Relaxed structures from a DFT study of one Mo atom on free-standing monolayer 1H-MoTe2 with two Te vacancies, one in each face and as close as they can be

They can include metastable forms and reference structures, such as a clean host or a free molecule. Learned potentials proposed many of the starting structures, and made any amorphous part.

A slab (Mo22Te40), relaxed in r2SCAN+rVV10:
62
Lattice="15.928 3.0653 0 -10.6187 12.2614 0 0 0 18" pbc="T T F"
Te 1.69 3.087 7.113
Te -1.669 3.028 7.165
Te 5.286 2.994 7.24
Te 7.107 6.048 7.222
Te 10.686 6.043 7.248
Te -3.539 6.082 7.24
Te -0.014 6.126 7.24
Te 3.533 6.086 7.214
Te 5.305 9.128 7.205
Te 8.845 9.134 7.236
Te -5.348 9.154 7.244
Te -1.802 9.186 7.249
Te 1.762 9.183 7.231
Te 3.564 12.247 7.186
Te 7.014 12.245 7.218
Te 8.927 3.011 7.264
Te 12.654 3.019 7.347
Te -7.317 12.223 7.315
Te -3.605 12.238 7.272
Te 0.002 12.232 7.252
Mo 1.469 1.171 9.035
Mo -3.476 4.026 9.023
Mo 3.498 4.037 8.999
Mo 7.096 4.017 9.027
Mo 0.01 4.069 9.033
Mo -5.318 7.105 9.034
Mo -1.789 7.136 9.033
Mo 1.777 7.136 9.016
Mo 5.323 7.085 9.007
Mo 8.876 7.075 9.022
Mo -3.594 10.183 9.048
Mo -0.012 10.193 9.041
Mo 3.57 10.178 9.01
Mo 7.037 10.158 9.011
Mo -5.425 13.237 9.041
Mo 10.736 4.016 9.053
Mo 14.502 4.175 9.104
Mo -7.151 10.096 9.05
Mo -1.774 13.233 9.053
Mo 1.828 13.151 9.058
Mo 5.27 13.26 9.08
Mo -10.514 12.171 10.53
Te 5.278 3.021 10.805
Te 8.907 3.023 10.827
Te 12.647 3.003 10.816
Te -3.542 6.08 10.822
Te 0.001 6.138 10.815
Te 3.543 6.081 10.799
Te 7.096 6.061 10.811
Te 10.674 6.068 10.816
Te -5.347 9.138 10.848
Te 5.304 9.112 10.813
Te 8.83 9.13 10.806
Te -1.797 9.177 10.833
Te 1.782 9.171 10.815
Te -7.353 12.215 10.795
Te -3.617 12.238 10.828
Te -1.707 3.054 10.887
Te 1.734 3.069 10.867
Te -0.003 12.217 10.855
Te 3.575 12.194 10.868
Te 7.017 12.196 10.851

A slab (Mo22Te40), relaxed in r2SCAN+rVV10:
62
Lattice="15.928 3.0653 0 -10.6187 12.2614 0 0 0 18" pbc="T T F"
Te 12.298 3.003 7.109
Te -7.048 12.157 7.11
Te 5.273 3.03 7.22
Te 8.804 3.043 7.223
Te 7.033 6.148 7.224
Te 10.583 6.126 7.219
Te 8.818 9.23 7.246
Te -3.547 12.214 7.227
Te -0.019 12.225 7.237
Te -1.761 2.895 7.285
Te 1.714 2.898 7.273
Te -3.535 6.063 7.255
Te 0.004 6.063 7.272
Te 3.513 6.097 7.259
Te -1.76 9.137 7.261
Te -5.309 9.154 7.26
Te 1.798 9.221 7.272
Te 5.286 9.272 7.269
Te 7.052 12.401 7.255
Te 3.619 12.501 7.358
Mo 1.845 0.758 9.024
Mo 14.036 3.839 9.034
Mo 3.51 4.007 9.028
Mo 7.036 4.083 9.01
Mo 10.591 4.081 8.995
Mo -5.303 7.104 9.047
Mo 12.365 7.063 9.032
Mo 5.283 7.172 9.036
Mo 8.809 7.157 9.02
Mo -3.536 10.18 9.04
Mo 7.074 10.299 9.043
Mo -5.336 13.239 9.003
Mo -1.797 13.249 9.022
Mo -0.019 4.001 9.065
Mo -1.768 7.079 9.057
Mo 1.759 7.136 9.055
Mo -7.06 10.24 9.055
Mo -0.003 10.198 9.051
Mo 3.542 10.321 9.059
Mo 1.653 13.361 9.05
Mo 5.453 13.594 9.162
Mo 0.007 0.335 10.481
Te -1.778 2.878 10.818
Te 1.73 2.88 10.818
Te 5.297 3.025 10.808
Te 8.809 3.057 10.794
Te -3.541 6.043 10.84
Te 3.529 6.083 10.819
Te 7.043 6.13 10.816
Te 10.563 6.108 10.814
Te -1.768 9.147 10.838
Te -5.293 9.154 10.835
Te 1.792 9.219 10.838
Te 8.818 9.201 10.828
Te 5.297 9.251 10.821
Te -3.559 12.237 10.819
Te -0.047 12.241 10.847
Te 3.574 12.465 10.827
Te 12.295 3.053 10.883
Te 0.006 6.071 10.853
Te -7.056 12.219 10.886
Te 7.077 12.349 10.891

A slab (Mo22Te40), relaxed in r2SCAN+rVV10:
62
Lattice="15.928 3.0653 0 -10.6187 12.2614 0 0 0 18" pbc="T T F"
Te 7.2 12.284 7.114
Te -1.732 3.014 7.188
Te 5.263 3.014 7.247
Te 8.861 3.063 7.236
Te 12.468 3.091 7.216
Te -3.485 6.107 7.231
Te 7.057 6.111 7.22
Te 10.625 6.131 7.205
Te -5.244 9.175 7.241
Te -1.699 9.193 7.248
Te 5.322 9.216 7.24
Te 8.876 9.188 7.214
Te -7.101 12.157 7.169
Te -3.519 12.249 7.239
Te 0.048 12.28 7.246
Te 1.659 2.822 7.345
Te 0.036 6.108 7.251
Te 3.516 6.054 7.262
Te 1.846 9.228 7.271
Te 3.689 12.45 7.318
Mo 7.062 4.066 9.021
Mo 10.651 4.116 9.012
Mo -5.264 7.117 9.016
Mo -1.723 7.139 9.041
Mo 5.304 7.135 9.026
Mo 8.846 7.137 9.007
Mo 12.402 7.11 9.01
Mo -7.038 10.181 9.035
Mo -3.481 10.207 9.033
Mo 0.061 10.245 9.048
Mo 7.119 10.243 9
Mo 3.62 10.303 9.042
Mo -5.33 13.222 9.023
Mo -1.745 13.278 9.035
Mo 5.653 13.431 9.039
Mo 1.732 0.646 9.106
Mo 3.481 3.984 9.051
Mo -0.079 4.067 9.057
Mo 14.217 4.092 9.079
Mo 1.791 7.145 9.052
Mo 1.766 13.371 9.052
Mo 5.235 15.243 10.53
Te 1.651 2.839 10.816
Te 5.29 3.013 10.814
Te 8.863 3.079 10.806
Te -3.504 6.096 10.815
Te 3.537 6.064 10.825
Te 7.073 6.115 10.81
Te 10.612 6.141 10.813
Te -5.241 9.155 10.816
Te -1.71 9.192 10.832
Te 1.852 9.237 10.828
Te 5.35 9.207 10.805
Te 8.868 9.181 10.799
Te -3.52 12.252 10.822
Te 0.031 12.285 10.848
Te 3.7 12.483 10.798
Te -1.781 3.032 10.866
Te 12.425 3.116 10.854
Te 0.026 6.119 10.854
Te -7.059 12.177 10.886
Te 7.164 12.252 10.871

A slab (Mo22Te40, net moment 2 μB), relaxed in r2SCAN+rVV10:
62
Lattice="15.928 3.0653 0 -10.6187 12.2614 0 0 0 18" pbc="T T F"
Te 12.161 2.987 7.007
Te -6.946 12.163 7.049
Te -1.733 2.925 7.178
Te 5.276 3.021 7.212
Te 8.756 3.052 7.192
Te -3.511 6.059 7.206
Te 0.039 6.119 7.174
Te 3.537 6.113 7.211
Te 10.583 6.119 7.224
Te 7.034 6.155 7.21
Te -1.733 9.141 7.207
Te -5.263 9.151 7.216
Te 1.836 9.244 7.217
Te 8.827 9.236 7.212
Te 5.31 9.296 7.219
Te -3.499 12.221 7.196
Te 0.005 12.231 7.218
Te 7.072 12.44 7.197
Te 1.745 2.873 7.262
Te 3.683 12.562 7.306
Mo 2.115 0.743 9
Mo -0.201 1.204 9
Mo 3.531 4.048 9
Mo 10.522 4.043 9
Mo 13.519 4.039 9
Mo -0.019 4.129 9
Mo 7.022 4.088 9
Mo -5.277 7.107 9
Mo -1.735 7.081 9
Mo 12.408 7.076 9
Mo 1.784 7.155 9
Mo 5.285 7.209 9
Mo 8.813 7.174 9
Mo -3.493 10.188 9
Mo 0.025 10.183 9
Mo -7.026 10.258 9
Mo 7.083 10.338 9
Mo 3.577 10.364 9
Mo -5.287 13.206 9
Mo -1.78 13.275 9
Mo 1.705 13.399 9
Mo 5.567 13.731 9
Te 1.745 2.873 10.737
Te 3.683 12.562 10.693
Te -1.733 2.925 10.822
Te 5.276 3.021 10.788
Te 8.756 3.052 10.807
Te -3.511 6.059 10.793
Te 0.039 6.12 10.826
Te 3.537 6.113 10.788
Te 10.583 6.119 10.776
Te 7.034 6.155 10.79
Te -1.733 9.141 10.793
Te -5.263 9.151 10.783
Te 1.836 9.244 10.783
Te 8.827 9.236 10.787
Te 5.31 9.296 10.781
Te -3.499 12.221 10.804
Te 0.005 12.231 10.781
Te 7.071 12.44 10.803
Te 12.161 2.987 10.993
Te -6.946 12.163 10.95

A slab (Mo22Te40), relaxed in r2SCAN+rVV10:
62
Lattice="15.928 3.0653 0 -10.6187 12.2614 0 0 0 18" pbc="T T F"
Te 1.877 3.353 6.887
Te -1.645 2.805 7.133
Te -0.002 6.218 7.062
Te 3.518 12.32 7.126
Te 5.389 3.04 7.161
Te 12.418 3.004 7.153
Te 8.88 3.061 7.229
Te -3.529 6.082 7.203
Te 10.644 6.1 7.188
Te 3.625 6.195 7.184
Te 7.116 6.163 7.226
Te -1.806 9.196 7.222
Te 1.794 9.219 7.188
Te 5.353 9.281 7.218
Te -0.016 12.242 7.182
Te -5.362 9.228 7.25
Te 8.82 9.264 7.267
Te -3.585 12.251 7.259
Te 6.997 12.457 7.378
Te -7.442 12.412 7.775
Mo 0.588 1.223 8.064
Mo 0.05 4.166 8.8
Mo 3.676 4.074 8.921
Mo 12.457 7.045 8.944
Mo 1.762 7.133 8.941
Mo 14.239 3.707 8.975
Mo 7.087 4.095 9.008
Mo 10.687 4.065 8.999
Mo -1.726 7.103 8.966
Mo -5.277 7.163 9.022
Mo 5.348 7.226 9.008
Mo 8.902 7.159 9.008
Mo -3.57 10.194 9.049
Mo 0.007 10.212 8.982
Mo 3.561 10.263 8.992
Mo -1.742 13.256 9.007
Mo 1.76 13.262 8.988
Mo 5.037 13.523 9.014
Mo 5.364 1.122 9.088
Mo 7.032 10.312 9.063
Mo -6.978 10.192 9.196
Mo -9.265 12.144 9.929
Te 1.737 2.659 10.225
Te -1.621 2.867 10.617
Te -3.474 6.024 10.746
Te 0.041 6.042 10.743
Te 3.546 6.107 10.731
Te 8.89 3.065 10.781
Te 10.7 6.112 10.776
Te 7.116 6.162 10.793
Te -1.739 9.142 10.776
Te 1.784 9.17 10.756
Te 5.292 9.244 10.83
Te 8.853 9.227 10.801
Te 0.008 12.226 10.797
Te -3.469 12.26 10.833
Te 3.505 12.297 10.829
Te 12.445 2.992 10.862
Te 5.332 3.128 10.852
Te -5.221 9.101 10.921
Te 6.923 12.481 10.865
Te -6.781 12.182 11.113

A slab (Mo22Te40, net moment 2 μB), relaxed in r2SCAN+rVV10:
62
Lattice="15.928 3.0653 0 -10.6187 12.2614 0 0 0 18" pbc="T T F"
Te 1.857 3.239 7.041
Te 0.004 6.241 7.125
Te -5.282 9.114 7.139
Te 3.407 12.214 7.092
Te 12.489 2.945 7.156
Te 5.317 3.062 7.19
Te 8.884 3.055 7.245
Te -3.474 6.017 7.226
Te 7.137 6.149 7.205
Te 10.738 6.079 7.215
Te -1.797 9.186 7.216
Te 1.761 9.217 7.189
Te 8.845 9.227 7.24
Te 5.337 9.265 7.197
Te -7.142 12.236 7.189
Te -3.601 12.229 7.206
Te -0.081 12.224 7.177
Te -1.48 2.743 7.333
Te 3.574 6.194 7.254
Te 6.916 12.52 7.298
Mo 5.291 1.061 9
Mo 0.757 1.833 9
Mo 14.371 3.397 9
Mo -3.38 3.941 9
Mo 10.742 4.041 9
Mo 3.553 4.079 9
Mo 7.067 4.103 9
Mo 0.157 4.35 9
Mo -5.253 7.125 8.999
Mo -1.738 7.13 9
Mo 8.932 7.125 9
Mo 1.723 7.211 9
Mo 5.386 7.227 9
Mo -6.9 10.171 8.999
Mo -3.599 10.172 8.999
Mo -0.012 10.22 8.999
Mo 3.53 10.211 8.999
Mo 7.039 10.318 8.999
Mo -9.125 11.916 8.999
Mo -1.813 13.224 9
Mo 1.686 13.189 8.999
Mo 4.803 13.363 8.999
Te -1.48 2.743 10.667
Te 3.574 6.194 10.745
Te 6.916 12.52 10.701
Te 12.49 2.945 10.843
Te 5.317 3.062 10.809
Te 8.884 3.055 10.754
Te -3.474 6.017 10.773
Te 7.137 6.149 10.794
Te 10.738 6.079 10.784
Te -1.797 9.186 10.783
Te 1.761 9.217 10.809
Te 8.845 9.227 10.759
Te 5.337 9.265 10.802
Te -7.143 12.236 10.81
Te -3.601 12.229 10.793
Te -0.081 12.224 10.822
Te 0.004 6.242 10.874
Te -5.282 9.114 10.86
Te 3.407 12.214 10.906
Te 1.857 3.239 10.959

A slab (Mo22Te40), relaxed in r2SCAN+rVV10:
62
Lattice="15.928 3.0653 0 -10.6187 12.2614 0 0 0 18" pbc="T T F"
Te 12.36 2.981 7.112
Te 1.772 3.011 7.221
Te 5.325 3.091 7.206
Te 8.845 3.077 7.215
Te 0.012 6.11 7.247
Te 10.645 6.142 7.24
Te 3.551 6.153 7.237
Te 7.091 6.192 7.222
Te -1.787 9.167 7.249
Te 1.769 9.216 7.242
Te 5.307 9.295 7.249
Te -0.032 12.247 7.242
Te -7.118 12.283 7.185
Te -3.567 12.257 7.232
Te 3.48 12.368 7.172
Te -1.665 2.874 7.315
Te -3.53 6.08 7.272
Te -5.326 9.207 7.251
Te 8.814 9.287 7.262
Te 6.945 12.513 7.347
Mo 5.285 1.062 9.01
Mo 14.125 3.75 9.036
Mo 3.567 4.076 9.013
Mo 7.086 4.129 9.008
Mo 10.636 4.073 9
Mo -1.756 7.117 9.049
Mo 12.439 7.07 9.041
Mo 1.773 7.163 9.036
Mo 5.318 7.211 9.022
Mo 8.855 7.199 9.026
Mo -3.553 10.213 9.041
Mo -0.02 10.204 9.035
Mo 3.517 10.3 9.024
Mo -1.803 13.294 9.018
Mo 1.735 13.3 9.036
Mo 1.771 0.99 9.078
Mo 0.094 4.076 9.053
Mo -5.306 7.169 9.052
Mo -7.034 10.328 9.057
Mo 7.039 10.352 9.051
Mo 5.026 13.538 9.109
Mo -0.021 0.149 10.527
Te -1.643 2.847 10.798
Te 5.341 3.097 10.814
Te 8.844 3.089 10.8
Te -3.526 6.069 10.828
Te 0.025 6.12 10.849
Te 3.563 6.143 10.808
Te 10.625 6.123 10.805
Te 7.086 6.177 10.811
Te -1.782 9.176 10.834
Te 1.772 9.215 10.823
Te 5.293 9.273 10.815
Te 8.812 9.264 10.825
Te -3.567 12.279 10.815
Te -0.05 12.255 10.817
Te 6.966 12.509 10.816
Te 1.815 3.036 10.852
Te 12.354 3.03 10.871
Te -5.311 9.209 10.855
Te -7.079 12.318 10.868
Te 3.477 12.32 10.888

A slab (Mo21Te40), relaxed in r2SCAN+rVV10:
61
Lattice="15.928 3.0653 0 -10.6187 12.2614 0 0 0 18" pbc="T T F"
Te 12.488 2.947 7.142
Te 1.848 3.225 7.145
Te 0.029 6.204 7.15
Te 5.326 3.072 7.182
Te 8.899 3.051 7.226
Te -3.468 6.012 7.243
Te 7.165 6.131 7.217
Te 10.791 6.071 7.224
Te 3.585 6.2 7.22
Te -5.404 9.214 7.221
Te -1.829 9.192 7.226
Te 1.781 9.242 7.207
Te 5.341 9.222 7.192
Te 8.873 9.204 7.223
Te -0.067 12.234 7.198
Te -3.673 12.275 7.214
Te 3.52 12.297 7.152
Te 6.898 12.389 7.243
Te -1.371 2.653 7.336
Te -7.509 12.413 7.349
Mo 5.163 1.083 9
Mo 1.126 1.422 9
Mo 14.352 3.412 9
Mo -3.296 3.9 9
Mo 10.743 4.029 9
Mo 3.619 4.135 9
Mo 7.099 4.075 9
Mo 0.183 4.247 9
Mo -5.277 7.138 9
Mo -1.73 7.12 9
Mo 8.967 7.125 9
Mo 1.761 7.208 9
Mo 5.381 7.19 9
Mo -7.229 10.249 9
Mo -3.629 10.236 9
Mo -0.025 10.218 9
Mo 3.582 10.243 9
Mo 7.053 10.252 9
Mo 1.741 13.216 9
Mo -1.831 13.254 9
Mo 4.961 13.554 9
Te -1.371 2.652 10.664
Te -7.509 12.413 10.65
Te 5.326 3.071 10.819
Te 8.899 3.051 10.774
Te -3.468 6.012 10.757
Te 7.165 6.131 10.783
Te 10.791 6.071 10.777
Te 3.585 6.2 10.781
Te -5.404 9.214 10.778
Te -1.829 9.192 10.774
Te 1.782 9.242 10.793
Te 5.341 9.222 10.808
Te 8.873 9.204 10.777
Te -0.067 12.234 10.802
Te -3.673 12.275 10.786
Te 3.52 12.297 10.847
Te 6.897 12.389 10.757
Te 12.488 2.947 10.858
Te 1.848 3.225 10.856
Te 0.029 6.205 10.851
